Relaxed structures: Fm-3m PrN(100) on R-3c Al2O3(11-23)

3 cells of PrN(100) on 1 of Al2O3(11-23), with [001] along [01-1-1]; the film is strained by +2.7% and −2.8% in the plane and +0.3% along its normal. The learned potential PET-MAD placed the film on the substrate, for up to three pairs of terminations. DFT then relaxed up to 6 Å on each side of the interface, with the rest of the substrate held and the rest of the film rigid, and the same atoms of each slab alone.

The interface (32 Al, 27 N, 48 O and 27 Pr atoms), relaxed in r2SCAN+rVV10:
134
Lattice="5.1145 0 0 2.2049 7.9246 0 0 0 51.84" pbc="T T F"
Al 4.416 0.337 6.687
O 2.74 0.616 6.696
O 3.431 3.357 6.856
O 4.097 5.739 6.881
O 6.19 3.881 6.967
Al 2.481 4.957 7.041
O 6.714 6.601 7.113
O 0.41 1.463 7.194
Al 2.046 2.3 7.181
Al 4.71 4.222 7.872
Al 4.776 6.993 7.894
O 2.776 4.918 8.865
O 2.008 2.165 9.023
O 3.492 7.645 9.002
O 3.901 0.231 9.127
Al 5.369 1.388 9.054
O 5.398 5.72 9.169
Al 2.025 6.515 9.247
O 4.568 3.009 9.341
Al 2.791 3.528 10.01
Al 2.469 0.737 10.239
O 0.639 1.24 10.903
O 1.324 4.016 11.061
Al 5.324 5.634 11.062
O 1.999 6.443 11.061
O 3.206 2.07 11.295
Al 4.996 2.879 11.294
O 3.881 4.497 11.295
O 4.556 7.27 11.464
Al 2.766 7.768 12.102
Al 2.439 5.013 12.335
O 5.763 5.512 12.973
O 4.234 0.361 13.142
Al 3.119 1.978 13.142
O 4.909 2.788 13.142
O 1.676 0.841 13.376
O 3.206 6.339 13.376
Al 4.996 7.148 13.375
O 2.351 3.615 13.545
Al 5.676 4.113 14.183
Al 5.348 1.358 14.415
O 3.558 1.856 15.053
O 4.234 4.63 15.222
Al 3.119 6.247 15.223
O 4.909 7.057 15.222
O 1.001 2.683 15.456
Al 2.791 3.492 15.456
O 1.676 5.11 15.456
O 2.352 7.884 15.625
Al 3.471 0.457 16.263
Al 5.348 5.627 16.496
O 3.558 6.125 17.134
O 2.029 0.974 17.303
Al 0.914 2.592 17.304
O 2.704 3.401 17.303
O 4.589 1.461 17.529
O 6.134 6.937 17.511
Al 2.804 7.776 17.543
O 5.264 4.218 17.714
Al 3.48 4.717 18.354
Al 3.139 1.975 18.584
O 1.346 2.451 19.278
Al 6.071 6.823 19.319
O 2.035 5.232 19.414
O 2.707 7.679 19.396
O 4.616 5.709 19.602
O 3.115 0.537 19.665
O 3.924 3.271 19.666
Al 5.681 4.077 19.655
Al 1.167 1.118 20.591
Al 3.224 6.277 20.653
O 6.511 6.778 21.348
Al 3.411 0.456 21.412
O 5.537 4.04 21.538
Al 3.884 3.166 21.592
O 4.016 7.545 21.618
O 4.863 1.503 21.67
O 2.454 2.016 21.733
O 3.055 4.845 21.901
Al 6.473 5.294 22.325
Pr 1.38 2.514 23.911
N 6.335 5.539 24.131
N 3.935 2.9 24.271
Pr 3.837 5.386 24.279
Pr 4.082 0.13 24.412
N 1.515 0.248 24.556
N 4.072 0.094 26.782
Pr 3.923 2.773 26.779
N 3.809 5.362 26.785
Pr 1.499 0.132 26.904
N 1.378 2.817 26.931
Pr 6.394 5.302 26.863
N 1.499 0.103 29.462
Pr 4.056 0.103 29.462
Pr 1.381 2.744 29.462
N 3.938 2.744 29.462
Pr 3.821 5.386 29.462
N 6.378 5.386 29.462
Pr 1.499 0.103 32.07
N 4.056 0.103 32.07
N 1.381 2.744 32.07
Pr 3.938 2.744 32.07
N 3.821 5.386 32.07
Pr 6.378 5.386 32.07
N 1.499 0.103 34.678
Pr 4.056 0.103 34.678
Pr 1.381 2.744 34.678
N 3.938 2.744 34.678
Pr 3.821 5.386 34.678
N 6.378 5.386 34.678
Pr 1.499 0.103 37.287
N 4.056 0.103 37.287
N 1.381 2.744 37.287
Pr 3.938 2.744 37.287
N 3.821 5.386 37.287
Pr 6.378 5.386 37.287
N 1.499 0.103 39.895
Pr 4.056 0.103 39.895
Pr 1.381 2.744 39.895
N 3.938 2.744 39.895
Pr 3.821 5.386 39.895
N 6.378 5.386 39.895
Pr 1.5 0.104 42.522
Pr 3.94 2.746 42.522
Pr 6.38 5.387 42.522
N 4.057 0.105 42.615
N 1.382 2.746 42.615
N 3.822 5.388 42.615
N 1.503 0.099 44.981
N 3.942 2.741 44.981
N 6.382 5.383 44.981
Pr 4.058 0.103 45.088
Pr 1.383 2.745 45.088
Pr 3.823 5.386 45.088

The strained slab of Fm-3m PrN(100) alone (27 N and 27 Pr atoms), relaxed in r2SCAN+rVV10:
54
Lattice="5.1145 0 0 2.2049 7.9246 0 0 0 34.56" pbc="T T F"
Pr 4.069 0.018 6.927
Pr 1.394 2.66 6.926
Pr 3.833 5.302 6.926
N 1.516 0.195 7.029
N 3.956 2.837 7.029
N 6.396 5.478 7.029
N 4.067 0.067 9.4
N 1.393 2.708 9.399
N 3.832 5.35 9.399
Pr 1.509 0.055 9.457
Pr 3.949 2.697 9.457
Pr 6.389 5.338 9.457
N 1.511 0.069 12.069
Pr 4.068 0.069 12.069
Pr 1.393 2.711 12.069
N 3.95 2.711 12.069
Pr 3.833 5.352 12.069
N 6.39 5.352 12.069
Pr 1.511 0.069 14.678
N 4.068 0.069 14.678
N 1.393 2.711 14.678
Pr 3.95 2.711 14.678
N 3.833 5.352 14.678
Pr 6.39 5.352 14.678
N 1.511 0.069 17.286
Pr 4.068 0.069 17.286
Pr 1.393 2.711 17.286
N 3.95 2.711 17.286
Pr 3.833 5.352 17.286
N 6.39 5.352 17.286
Pr 1.511 0.069 19.894
N 4.068 0.069 19.894
N 1.393 2.711 19.894
Pr 3.95 2.711 19.894
N 3.833 5.352 19.894
Pr 6.39 5.352 19.894
N 1.511 0.069 22.502
Pr 4.068 0.069 22.502
Pr 1.393 2.711 22.502
N 3.95 2.711 22.502
Pr 3.833 5.352 22.502
N 6.39 5.352 22.502
Pr 1.512 0.071 25.129
Pr 3.952 2.713 25.129
Pr 6.392 5.354 25.129
N 4.069 0.071 25.223
N 1.394 2.713 25.223
N 3.834 5.354 25.223
N 1.515 0.066 27.589
N 3.955 2.708 27.589
N 6.394 5.349 27.589
Pr 4.07 0.07 27.695
Pr 1.395 2.712 27.695
Pr 3.835 5.353 27.695
